Relaxed structures from a DFT study of these cases:
- a regular Si-Si bond with added 2 H near the interface of SiO2 on Si(001) (model 2)
- a regular Si-Si bond near the interface of SiO2 on Si(001) (model 2)

They can include metastable forms and reference structures, such as a clean host or a free molecule. Learned potentials proposed many of the starting structures, and made any amorphous part.

A periodic cell (H8O84Si167, charge +4), relaxed in r2SCAN:
259
Lattice="12.1738 0 0 0 12.1738 0 0.0833 -0.0539 29.9199" pbc="T T T"
H 12.148 8.18 0.046
Si 9.082 6.93 0.187
Si 7.029 10.749 0.513
Si 4.132 5.257 0.646
O 7.876 7.914 0.675
Si 0.943 0.415 0.804
O 8.627 5.552 0.91
H 3.529 1.235 1.117
Si 10.09 3 1.074
O 3.908 6.809 1.063
Si 11.176 7.744 1.063
O 2.042 11.419 1.142
Si 4.918 1.76 1.193
Si 0.051 4.087 1.174
Si 10.915 11.645 1.252
Si 7.324 8.848 1.907
O 2.985 9.094 1.91
Si 6.152 0.05 2.188
Si 8.754 4.579 2.217
Si 1.151 2.337 2.281
Si 4.758 3.759 2.346
Si 12.077 6.054 2.428
Si 3.561 7.649 2.405
Si 10.985 9.636 2.438
Si 2.512 10.566 2.446
Si 9.922 1.139 2.48
Si 6.754 4.264 3.52
Si 5.613 7.996 3.529
Si 7.931 0.655 3.631
Si 9.029 9.18 3.633
Si 4.369 11.5 3.612
Si 2.98 3.001 3.656
Si 1.796 6.654 3.704
Si 10.3 5.449 3.805
Si 0.615 10.223 3.829
Si 11.66 1.825 3.856
Si 6.149 6.112 4.889
Si 3.687 1.161 4.966
Si 7.315 2.474 4.983
Si 2.418 4.819 5.04
Si 9.651 7.331 5.023
Si 4.939 9.708 5.007
Si 8.487 10.987 5.013
Si 1.231 8.416 5.145
Si 0.036 12.104 5.117
Si 10.992 3.654 5.154
Si 5.497 1.829 6.343
Si 4.301 5.474 6.308
Si 1.9 0.57 6.402
Si 9.119 3.033 6.413
Si 7.862 6.697 6.41
Si 11.496 7.88 6.433
Si 3.097 9.092 6.408
Si 6.707 10.363 6.414
Si 10.337 11.54 6.409
Si 0.634 4.268 6.482
Si 6.09 0.011 7.739
Si 4.896 3.653 7.711
Si 3.687 7.259 7.74
Si 9.739 1.194 7.757
Si 1.265 2.392 7.767
Si 8.519 4.867 7.757
Si 12.166 6.084 7.809
Si 7.281 8.523 7.762
Si 10.938 9.718 7.774
Si 2.472 10.915 7.765
Si 7.926 0.585 9.107
Si 11.593 1.779 9.108
Si 3.08 3.036 9.112
Si 6.692 4.248 9.12
Si 10.323 5.461 9.148
Si 1.836 6.716 9.124
Si 5.459 7.916 9.133
Si 9.107 9.119 9.126
Si 0.623 10.33 9.115
Si 4.289 11.576 9.117
Si 2.453 4.868 10.45
Si 3.672 1.2 10.492
Si 7.294 2.388 10.457
Si 10.96 3.597 10.454
Si 6.108 6.095 10.466
Si 9.736 7.312 10.482
Si 1.229 8.53 10.507
Si 4.863 9.753 10.488
Si 8.526 10.944 10.485
Si 12.195 12.131 10.502
Si 9.121 2.96 11.803
Si 0.606 4.248 11.784
Si 4.274 5.48 11.81
Si 7.911 6.728 11.841
Si 11.546 7.937 11.849
Si 6.697 10.368 11.834
Si 1.862 0.567 11.869
Si 5.495 1.792 11.869
Si 3.042 9.187 11.869
Si 10.368 11.5 11.862
Si 1.258 2.438 13.133
Si 8.505 4.822 13.077
Si 12.131 6.068 13.124
Si 3.692 7.328 13.137
Si 9.725 1.132 13.199
Si 4.91 3.659 13.169
Si 7.344 8.593 13.206
Si 10.988 9.72 13.314
Si 2.429 10.944 13.345
Si 6.039 12.118 13.261
Si 11.604 1.792 14.445
Si 1.803 6.733 14.377
Si 3.086 3.037 14.497
Si 6.745 4.276 14.521
Si 10.274 5.414 14.451
Si 5.521 7.941 14.505
Si 7.875 0.545 14.594
Si 9.14 9.143 14.68
Si 4.27 11.508 14.744
Si 0.6 10.342 14.763
Si 2.552 4.978 15.688
Si 10.984 3.596 15.77
Si 6.356 6.196 15.83
Si 9.394 7.096 15.848
Si 7.395 2.46 15.854
Si 12.175 0.141 16.012
Si 3.67 1.282 15.958
Si 1.169 8.349 15.969
Si 4.818 9.547 16.087
Si 8.497 10.968 16.129
O 7.873 6.658 16.472
Si 0.622 4.469 16.946
Si 4.222 6.015 17.043
Si 11.497 7.256 17.072
Si 10.117 0.302 17.238
Si 5.56 1.998 17.198
Si 9.342 2.644 17.185
Si 1.81 0.901 17.35
Si 3.203 8.199 17.311
Si 6.695 9.996 17.511
O 12.118 5.84 17.597
O 5.304 3.319 18.111
O 6.059 0.842 18.223
H 2.159 11.935 18.236
H 9.356 10.166 18.287
Si 1.455 2.981 18.51
O 11.301 8.038 18.518
O 9.133 3.422 18.638
Si 4.25 4.386 18.721
O 3.006 8.514 18.915
Si 5.996 11.634 19.03
O 2.87 3.597 19.058
O 9.813 10.103 19.168
Si 7.089 8.476 19.351
Si 10.505 11.789 19.444
O 6.247 7.116 19.538
O 8.836 7.777 19.578
Si 10.351 8.581 19.627
O 4.506 11.403 19.608
O 0.428 2.867 19.757
H 8.8 6.824 19.798
O 12.03 11.616 19.918
O 4.859 4.929 20.119
Si 8.894 3.224 20.237
O 7.054 11.689 20.26
O 7.882 1.988 20.46
Si 2.947 8.347 20.529
H 7.072 9.236 20.614
O 9.592 0.016 20.692
Si 5.348 6.339 20.71
O 2.311 0.042 20.79
O 10.29 2.852 20.948
O 8.258 4.551 20.943
O 4.073 7.28 21.027
O 1.447 7.935 20.976
O 11.031 8.759 21.024
Si 3.649 11.303 20.981
Si 8.063 0.497 21.052
Si 11.881 2.746 21.191
O 3.261 9.76 21.215
Si 0.76 12.097 21.228
O 0.133 1.3 21.777
O 11.669 6.43 21.814
Si 0.072 7.934 21.816
O 6.331 6 21.946
O 0.123 3.892 22.22
O 4.562 11.764 22.211
Si 7.363 4.788 22.322
O 0.692 10.96 22.335
H 7.872 0.403 22.496
O 6.638 3.4 22.728
Si 12.014 5.302 22.935
O 0.134 8.646 23.256
O 8.289 5.244 23.561
Si 0.068 10.235 23.63
O 4.976 1.6 23.735
O 1.17 5.813 23.667
Si 4.606 0.037 23.768
O 10.727 10.773 23.789
O 10.838 5.291 24.011
Si 6.134 2.648 24.091
O 3.149 11.931 24.412
Si 9.448 4.789 24.618
O 5.725 11.415 24.597
O 9.553 3.176 24.711
O 8.217 10.657 24.74
O 7.343 1.845 24.821
O 5.633 6.367 24.937
O 6.334 8.894 24.922
O 0.976 10.532 24.929
O 3.259 5.241 24.958
Si 9.731 11.109 25.03
O 5.526 3.773 25.056
Si 1.677 5.421 25.148
O 9.681 0.548 25.236
Si 6.738 10.403 25.323
Si 8.844 1.921 25.441
Si 4.757 5.116 25.476
Si 2.421 11.008 25.517
O 0.989 3.996 25.555
Si 6.07 7.617 25.862
O 3.342 9.731 25.88
O 9.224 5.465 26.065
O 1.301 6.636 26.156
O 10.311 10.181 26.215
O 2.95 2.495 26.436
Si 1.415 2.922 26.703
O 7.409 7.271 26.699
O 0.483 1.572 26.793
O 4.882 7.916 26.916
O 2.198 11.788 26.91
O 8.774 2.244 27.02
O 6.684 10.55 26.956
H 3.644 2.576 27.099
O 4.726 5.165 27.093
Si 8.287 6.038 27.253
Si 3.752 8.998 27.276
O 12.041 8.511 27.474
Si 1.112 7.436 27.554
Si 11.154 9.881 27.551
Si 0.918 0.252 27.658
O 7.309 4.829 27.731
O 12.024 11.224 27.828
O 2.446 8.293 27.913
O 5.451 2.922 28.057
O 1.224 3.697 28.097
Si 5.777 4.518 28.121
O 5.513 0.301 28.247
O 4.435 10.052 28.319
Si 5.838 10.876 28.324
O 9.295 0.149 28.484
Si 8.884 1.719 28.525
O 9.163 6.593 28.507
O 0.928 6.28 28.697
O 10.037 9.784 28.755
Si 5.878 1.682 29.015
O 1.266 0.762 29.165
Si 1.339 4.793 29.249
O 7.469 1.812 29.299
O 9.897 2.632 29.396
O 5.507 5.13 29.588
Si 9.407 11.086 29.556
O 2.888 4.747 29.765

A periodic cell (H8O84Si167, charge +2), relaxed in r2SCAN:
259
Lattice="12.1738 0 0 0 12.1738 0 0.0833 -0.0539 29.9199" pbc="T T T"
H 12.126 8.192 0.06
Si 9.066 6.957 0.209
Si 7.031 10.756 0.547
Si 4.109 5.257 0.666
O 7.852 7.946 0.661
Si 0.932 0.419 0.825
O 8.597 5.588 0.936
H 3.524 1.236 1.127
Si 10.059 3.017 1.088
O 3.875 6.809 1.06
Si 11.163 7.763 1.09
O 2.044 11.432 1.143
Si 4.91 1.766 1.219
Si 0.023 4.101 1.215
Si 10.909 11.653 1.264
Si 7.317 8.849 1.94
O 2.986 9.108 1.888
Si 6.147 0.062 2.215
Si 8.732 4.596 2.231
Si 1.132 2.344 2.302
Si 4.737 3.766 2.368
Si 3.542 7.658 2.413
Si 9.919 1.16 2.484
Si 12.054 6.073 2.46
Si 10.993 9.661 2.466
Si 2.512 10.573 2.452
Si 6.737 4.278 3.534
Si 5.588 8.008 3.509
Si 7.928 0.669 3.637
Si 9.032 9.193 3.621
Si 4.353 11.504 3.615
Si 2.958 3.013 3.679
Si 1.796 6.681 3.7
Si 10.274 5.463 3.82
Si 0.635 10.229 3.827
Si 11.645 1.82 3.877
Si 6.128 6.131 4.895
Si 3.676 1.171 4.975
Si 7.306 2.485 4.991
Si 9.638 7.355 5.043
Si 4.939 9.722 5.017
Si 8.49 11 5.016
Si 2.392 4.845 5.05
Si 0.047 12.113 5.129
Si 10.971 3.662 5.159
Si 1.222 8.435 5.165
Si 4.291 5.485 6.308
Si 1.893 0.569 6.417
Si 5.486 1.836 6.351
Si 9.11 3.04 6.425
Si 7.855 6.708 6.402
Si 11.501 7.892 6.429
Si 3.103 9.099 6.402
Si 6.704 10.368 6.406
Si 10.333 11.545 6.402
Si 0.617 4.276 6.485
Si 6.097 0.022 7.742
Si 4.88 3.664 7.718
Si 3.681 7.277 7.745
Si 9.736 1.198 7.761
Si 1.248 2.403 7.771
Si 8.498 4.879 7.763
Si 12.142 6.094 7.815
Si 7.277 8.536 7.765
Si 10.936 9.732 7.778
Si 2.484 10.925 7.773
Si 7.922 0.596 9.118
Si 11.582 1.782 9.116
Si 3.065 3.039 9.116
Si 6.688 4.255 9.126
Si 1.833 6.718 9.117
Si 5.465 7.922 9.134
Si 9.105 9.126 9.121
Si 0.62 10.338 9.109
Si 4.294 11.578 9.12
Si 10.317 5.465 9.15
Si 3.667 1.206 10.494
Si 7.291 2.404 10.477
Si 10.94 3.603 10.46
Si 2.443 4.879 10.453
Si 6.099 6.103 10.478
Si 9.72 7.32 10.484
Si 1.227 8.541 10.498
Si 4.874 9.764 10.491
Si 8.523 10.949 10.489
Si 12.194 12.136 10.508
Si 9.124 2.975 11.829
Si 0.6 4.247 11.778
Si 4.273 5.481 11.816
Si 11.54 7.948 11.838
Si 6.696 10.377 11.849
Si 1.856 0.563 11.875
Si 5.482 1.796 11.87
Si 7.912 6.735 11.856
Si 3.043 9.195 11.859
Si 10.358 11.51 11.866
Si 1.249 2.443 13.133
Si 8.496 4.84 13.116
Si 12.124 6.078 13.105
Si 3.703 7.348 13.127
Si 9.705 1.135 13.213
Si 4.905 3.661 13.181
Si 7.348 8.602 13.222
Si 10.976 9.721 13.316
Si 6.031 12.135 13.27
Si 2.431 10.941 13.354
Si 1.806 6.733 14.339
Si 11.604 1.779 14.439
Si 3.08 3.024 14.501
Si 10.295 5.449 14.48
Si 5.518 7.96 14.516
Si 7.865 0.529 14.606
Si 6.738 4.259 14.55
Si 9.129 9.203 14.707
Si 0.579 10.355 14.765
Si 4.261 11.51 14.753
Si 2.58 5.007 15.66
Si 10.947 3.586 15.758
Si 6.334 6.195 15.821
Si 7.394 2.439 15.884
Si 9.34 7.135 15.857
Si 1.209 8.344 15.949
Si 12.146 0.145 16.034
Si 3.662 1.282 15.981
Si 4.864 9.579 16.107
Si 8.48 11.003 16.171
O 7.854 6.658 16.465
Si 0.694 4.315 16.834
Si 11.472 7.303 16.999
Si 4.228 6.021 17.055
Si 5.557 1.968 17.227
Si 9.348 2.617 17.211
Si 10.097 0.295 17.256
Si 3.245 8.217 17.29
Si 1.808 0.845 17.377
Si 6.744 9.958 17.546
O 12.11 5.774 17.701
O 5.312 3.32 18.104
H 2.186 11.868 18.235
O 5.966 0.822 18.296
Si 1.476 2.931 18.524
H 11.623 5.473 18.488
O 9.188 3.432 18.657
Si 4.261 4.38 18.719
O 11.46 7.938 18.673
O 2.956 8.54 18.882
Si 6.008 11.575 19.05
O 2.876 3.587 19.05
H 0.162 7.977 19.13
O 10.037 10.113 19.061
O 8.869 7.805 19.339
Si 7.281 8.374 19.323
Si 10.522 11.65 19.385
O 6.232 7.136 19.518
Si 10.198 8.647 19.63
O 4.532 11.267 19.65
O 0.392 3.058 19.734
O 12.087 11.653 19.85
O 4.86 4.929 20.111
Si 8.896 3.211 20.25
O 7.056 11.668 20.285
O 7.926 1.939 20.426
Si 2.903 8.329 20.49
H 7.194 9.178 20.563
O 9.641 -0.035 20.651
Si 5.354 6.358 20.673
O 2.351 0.014 20.795
O 1.324 7.945 20.788
Si 8.128 0.447 21.023
O 10.297 2.88 20.984
O 8.217 4.494 20.966
O 4.01 7.243 20.973
O 10.932 8.652 21.035
Si 3.655 11.234 21.006
Si 11.889 2.781 21.184
O 3.172 9.71 21.249
Si 0.777 12.101 21.168
O 0.208 1.338 21.692
O 11.723 6.372 21.807
Si 12.187 7.91 21.785
O 6.296 6.002 21.941
O 4.562 11.67 22.25
O 0.142 3.866 22.277
Si 7.326 4.785 22.316
O 0.646 10.998 22.309
H 7.96 0.387 22.474
O 6.587 3.403 22.734
Si 12.014 5.28 22.975
O 0.175 8.651 23.198
O 8.247 5.23 23.57
Si 12.236 10.239 23.598
O 4.971 1.565 23.719
O 1.149 5.815 23.72
Si 4.606 0.002 23.788
O 10.71 10.733 23.792
O 10.8 5.298 24.007
Si 6.109 2.634 24.09
O 3.145 11.922 24.429
Si 9.412 4.786 24.621
O 5.719 11.404 24.644
O 9.538 3.174 24.714
O 7.329 1.845 24.819
O 8.208 10.633 24.765
O 0.972 10.522 24.898
O 3.243 5.239 24.991
O 5.623 6.347 24.957
O 6.317 8.879 24.951
Si 9.723 11.094 25.036
O 5.482 3.742 25.065
O 9.667 0.538 25.215
Si 1.664 5.421 25.198
Si 8.831 1.912 25.44
Si 6.733 10.385 25.363
Si 4.744 5.098 25.498
Si 2.402 10.998 25.524
O 0.973 3.994 25.59
Si 6.048 7.601 25.887
O 3.315 9.72 25.897
O 9.194 5.462 26.071
O 1.29 6.638 26.197
O 10.313 10.183 26.227
O 2.925 2.5 26.502
O 7.382 7.256 26.729
O 0.46 1.569 26.812
Si 1.385 2.925 26.752
O 4.848 7.901 26.926
O 2.167 11.783 26.909
O 8.77 2.231 27.017
O 6.686 10.531 26.99
O 4.722 5.153 27.112
H 3.618 2.593 27.166
Si 8.272 6.028 27.282
Si 3.735 8.997 27.299
O 12.023 8.513 27.494
Si 1.095 7.441 27.597
Si 11.133 9.883 27.579
Si 0.902 0.251 27.681
O 7.298 4.812 27.751
O 12.011 11.222 27.845
O 2.428 8.304 27.943
O 5.429 2.912 28.074
O 1.163 3.705 28.131
Si 5.765 4.505 28.15
O 5.51 0.292 28.263
O 4.43 10.049 28.327
Si 5.842 10.866 28.367
O 9.284 0.156 28.493
Si 8.876 1.724 28.535
O 9.153 6.588 28.523
O 0.914 6.283 28.731
O 10.01 9.794 28.766
Si 5.864 1.674 29.04
O 1.262 0.766 29.176
O 7.457 1.824 29.297
Si 1.313 4.793 29.295
O 9.878 2.653 29.397
O 5.49 5.125 29.607
Si 9.394 11.101 29.587
O 2.879 4.733 29.76

A periodic cell (H8O84Si167, charge +2), relaxed in r2SCAN:
259
Lattice="12.1738 0 0 0 12.1738 0 0.0833 -0.0539 29.9199" pbc="T T T"
H 12.126 8.186 0.058
Si 9.063 6.957 0.208
Si 7.025 10.756 0.537
Si 4.104 5.255 0.663
O 7.849 7.947 0.659
Si 0.931 0.414 0.813
O 8.594 5.59 0.938
H 3.523 1.234 1.125
Si 10.058 3.015 1.086
O 3.864 6.806 1.058
Si 11.161 7.761 1.087
O 2.041 11.429 1.141
Si 4.909 1.766 1.215
Si 0.022 4.101 1.211
Si 10.906 11.65 1.255
Si 7.312 8.85 1.935
O 2.982 9.104 1.889
Si 6.145 0.06 2.209
Si 8.729 4.594 2.229
Si 1.13 2.34 2.293
Si 4.733 3.764 2.366
Si 3.537 7.654 2.412
Si 2.509 10.57 2.45
Si 9.918 1.156 2.48
Si 12.05 6.071 2.458
Si 10.99 9.66 2.46
Si 6.734 4.273 3.532
Si 5.585 8.003 3.503
Si 7.927 0.664 3.632
Si 9.029 9.191 3.616
Si 4.351 11.501 3.61
Si 2.954 3.008 3.675
Si 1.791 6.677 3.699
Si 10.271 5.459 3.818
Si 0.631 10.226 3.824
Si 11.645 1.816 3.871
Si 6.125 6.127 4.892
Si 3.674 1.166 4.971
Si 7.304 2.479 4.987
Si 2.388 4.839 5.047
Si 9.635 7.352 5.039
Si 4.935 9.717 5.011
Si 8.489 10.995 5.013
Si 0.045 12.109 5.125
Si 10.969 3.657 5.155
Si 1.218 8.432 5.162
Si 5.483 1.829 6.346
Si 4.287 5.479 6.303
Si 1.892 0.564 6.414
Si 9.108 3.033 6.422
Si 7.852 6.704 6.399
Si 11.497 7.888 6.426
Si 3.1 9.094 6.397
Si 6.701 10.361 6.4
Si 10.332 11.54 6.399
Si 0.614 4.27 6.482
Si 6.093 0.012 7.736
Si 4.878 3.658 7.711
Si 3.677 7.271 7.739
Si 9.734 1.192 7.759
Si 1.246 2.398 7.768
Si 8.496 4.873 7.759
Si 12.139 6.09 7.812
Si 7.275 8.531 7.762
Si 10.935 9.728 7.776
Si 2.482 10.919 7.769
Si 7.918 0.582 9.11
Si 11.58 1.775 9.116
Si 3.065 3.034 9.111
Si 6.685 4.246 9.12
Si 10.316 5.458 9.147
Si 1.83 6.714 9.114
Si 5.46 7.916 9.127
Si 9.103 9.122 9.118
Si 0.62 10.332 9.108
Si 4.29 11.569 9.118
Si 2.442 4.874 10.448
Si 3.662 1.199 10.489
Si 7.286 2.389 10.464
Si 10.939 3.598 10.46
Si 6.094 6.096 10.469
Si 9.721 7.316 10.477
Si 1.227 8.534 10.5
Si 4.869 9.753 10.49
Si 8.522 10.943 10.491
Si 12.193 12.129 10.507
Si 9.116 2.953 11.814
Si 0.604 4.24 11.777
Si 4.271 5.478 11.813
Si 7.909 6.728 11.841
Si 11.537 7.943 11.838
Si 6.692 10.366 11.846
Si 1.855 0.558 11.874
Si 5.482 1.779 11.861
Si 3.042 9.189 11.867
Si 10.359 11.505 11.869
Si 1.244 2.435 13.136
Si 8.489 4.825 13.084
Si 12.132 6.074 13.1
Si 3.692 7.334 13.137
Si 9.711 1.132 13.217
Si 4.891 3.644 13.165
Si 7.351 8.588 13.216
Si 10.98 9.716 13.319
Si 6.03 12.122 13.269
Si 2.429 10.942 13.356
Si 10.289 5.4 14.435
Si 1.795 6.742 14.365
Si 11.603 1.786 14.456
Si 3.08 3.009 14.501
Si 6.743 4.221 14.518
Si 5.517 7.983 14.521
Si 7.871 0.506 14.598
Si 9.117 9.202 14.706
Si 0.582 10.36 14.769
Si 4.263 11.503 14.758
Si 2.536 4.977 15.655
Si 10.942 3.59 15.786
Si 6.163 6.122 15.761
Si 9.523 7.139 15.795
Si 7.397 2.417 15.867
Si 12.138 0.144 16.043
Si 3.664 1.274 15.99
Si 1.213 8.371 15.967
Si 4.868 9.584 16.137
Si 8.481 10.999 16.191
O 7.9 6.589 16.547
Si 0.672 4.326 16.891
Si 4.144 6.025 17.067
Si 11.529 7.367 17.096
Si 5.564 1.98 17.219
Si 9.335 2.602 17.213
Si 10.095 0.284 17.281
Si 3.229 8.249 17.322
Si 1.806 0.834 17.379
H 7.976 6.333 17.482
Si 6.741 9.981 17.575
O 12.189 5.808 17.709
O 5.34 3.361 18.059
H 2.183 11.856 18.234
O 6 0.868 18.309
Si 1.488 2.907 18.543
O 9.118 3.428 18.645
O 11.327 7.924 18.596
Si 4.271 4.378 18.716
H 12.119 5.781 18.678
O 2.99 8.542 18.916
O 2.907 3.554 19.039
O 9.983 10.12 19.097
Si 6.006 11.616 19.058
O 8.812 7.844 19.392
Si 7.256 8.425 19.396
Si 10.501 11.63 19.416
O 6.255 7.124 19.492
Si 10.237 8.616 19.573
O 4.517 11.341 19.634
O 0.452 3.011 19.784
O 12.072 11.668 19.855
O 4.873 4.939 20.098
Si 8.891 3.203 20.251
O 7.052 11.677 20.294
O 7.914 1.943 20.46
Si 2.93 8.338 20.532
H 7.073 9.196 20.641
O 9.636 -0.017 20.678
Si 5.377 6.365 20.669
O 2.331 0.025 20.8
O 10.31 2.866 20.936
O 1.421 7.91 20.929
Si 8.122 0.448 21.049
O 8.231 4.492 20.973
O 4.066 7.267 20.991
O 10.95 8.646 21.001
Si 3.655 11.271 21.003
Si 11.89 2.755 21.209
Si 0.759 12.086 21.183
O 3.232 9.737 21.251
O 0.179 1.31 21.739
O 11.726 6.353 21.779
Si 12.191 7.902 21.752
O 6.319 6.004 21.932
O 4.567 11.735 22.233
O 0.114 3.847 22.302
Si 7.337 4.785 22.322
O 0.647 10.957 22.298
H 7.94 0.377 22.498
O 6.582 3.411 22.739
Si 12.009 5.286 22.963
O 0.113 8.62 23.197
O 8.251 5.229 23.579
Si 12.217 10.204 23.585
O 1.154 5.802 23.709
Si 4.597 0.021 23.786
O 4.959 1.587 23.756
O 10.707 10.745 23.786
O 10.805 5.319 24.01
Si 6.112 2.647 24.102
O 3.133 11.914 24.412
Si 9.424 4.793 24.623
O 5.71 11.409 24.632
O 9.553 3.179 24.714
O 7.337 1.855 24.819
O 8.203 10.652 24.763
O 6.321 8.888 24.949
O 0.965 10.493 24.882
O 3.242 5.232 24.994
O 5.614 6.362 24.954
Si 9.723 11.101 25.029
O 5.5 3.76 25.081
O 9.672 0.545 25.219
Si 1.66 5.415 25.188
Si 8.84 1.92 25.438
Si 6.728 10.398 25.354
Si 4.744 5.11 25.501
Si 2.39 10.983 25.501
O 0.973 3.99 25.589
Si 6.05 7.611 25.885
O 3.317 9.715 25.883
O 9.2 5.46 26.077
O 1.285 6.632 26.189
O 10.306 10.182 26.22
O 2.921 2.488 26.514
Si 1.383 2.921 26.75
O 7.386 7.258 26.723
O 0.455 1.567 26.808
O 4.858 7.914 26.931
O 2.154 11.77 26.888
O 8.774 2.241 27.016
O 6.676 10.544 26.983
O 4.721 5.169 27.116
H 3.621 2.617 27.164
Si 8.273 6.031 27.279
Si 3.732 9.002 27.289
O 12.019 8.51 27.491
Si 1.093 7.439 27.586
Si 11.128 9.88 27.57
Si 0.898 0.243 27.669
O 7.298 4.819 27.755
O 12.003 11.22 27.843
O 2.425 8.304 27.931
O 5.424 2.922 28.074
O 1.155 3.701 28.13
Si 5.763 4.514 28.149
O 5.502 0.3 28.261
O 4.417 10.061 28.32
Si 5.831 10.874 28.357
O 9.278 0.157 28.489
Si 8.874 1.727 28.531
O 9.152 6.59 28.523
O 0.917 6.284 28.726
O 10.004 9.792 28.759
Si 5.861 1.682 29.036
O 1.267 0.755 29.165
O 7.454 1.83 29.291
Si 1.311 4.793 29.288
O 9.878 2.65 29.398
O 5.49 5.128 29.611
Si 9.389 11.099 29.577
O 2.877 4.726 29.756
